Relaxed surfaces of InAs2Y3Te2 (R3m)

Miller indices refer to the conventional cell with roughly a = 4.2 Å, c = 44.8 Å. A slab's termination, or an adsorbate's site, needn't be the most stable one. Unless it was free, the lattice is the bulk crystal's, which may come from another functional.

A (0001) slab (2 As, 1 In, 2 Te and 3 Y atoms), relaxed in r2SCAN with the first 3 atoms held:
8
Lattice="4.2309 0 0 -2.1155 3.6641 0 0 0 27.4484" pbc="T T F"
As 0 0 12.596
Y 2.115 1.221 14.042
Te 0 2.443 16.081
In 0 0 7.616
As 2.115 1.221 9.307
Y 0 2.443 10.793
Y 0 0 18.138
Te 2.115 1.221 19.791

A (01-15) slab (8 As, 4 In, 8 Te and 12 Y atoms), relaxed in r2SCAN with the first 12 atoms held:
32
Lattice="4.2309 0 0 2.1155 16.3033 0 0 0 28.8685" pbc="T T F"
Te 4.231 3.399 11.92
Y 2.115 1.05 12.288
As 2.115 15.556 12.879
Y 4.231 13.45 13.346
As 2.115 11.595 13.914
Te 2.115 6.388 14.445
In 4.231 9.597 14.424
Y 4.231 4.359 14.942
Te 2.115 2.026 15.317
Y 2.115 15.981 15.686
As 4.231 14.183 16.277
Y 2.115 12.077 16.743
Te 2.115 8.568 6.696
Y 4.231 7.041 7.875
Te 2.115 4.594 8.385
Y 4.231 2.424 9.091
As 2.115 0.574 9.464
Y 2.115 14.841 10.118
As 4.231 13.038 10.517
Te 4.231 7.745 10.832
In 2.115 11.039 10.945
Y 2.115 5.766 11.408
As 4.231 10.184 17.219
In 2.115 8.263 17.87
Te 4.231 4.839 17.972
Y 2.115 2.752 18.214
Te 4.231 0.627 18.914
Y 4.231 14.565 19.028
As 2.115 12.865 19.651
Y 4.231 10.804 19.947
As 2.115 9.051 20.675
In 4.231 7.204 21.23

A (0 1 -1 11) slab (8 As, 4 In, 8 Te and 12 Y atoms), relaxed in r2SCAN with the first 16 atoms held:
32
Lattice="4.2309 0 0 2.1155 20.2238 0 0 0 25.1962" pbc="T T F"
In 4.231 17.916 10.389
As 2.115 19.969 10.58
Y 2.115 1.683 10.668
As 4.231 3.823 10.936
Y 2.115 5.715 10.983
Te 4.231 8.051 11.425
Y 2.115 10.374 11.856
Te 4.231 12.452 12.069
In 2.115 15.481 13.127
As 4.231 17.535 13.318
Y 2.115 19.472 13.406
As 2.115 1.389 13.675
Y 4.231 3.281 13.722
Te 2.115 5.617 14.164
Y 4.231 7.94 14.595
Te 2.115 10.018 14.807
In 4.231 0.224 7.628
As 2.115 2.275 7.86
Y 4.231 4.105 8.113
As 2.115 6.271 8.161
Y 4.231 8.14 8.448
Te 2.115 10.458 8.569
Te 2.115 14.83 8.735
Y 4.231 12.902 9.098
In 4.231 13.307 15.845
As 2.115 15.226 16.06
Y 4.231 17.137 16.051
Y 2.115 0.774 16.39
As 2.115 19.186 16.435
Te 4.231 3.035 17.086
Y 2.115 5.263 17.115
Te 4.231 7.292 17.596
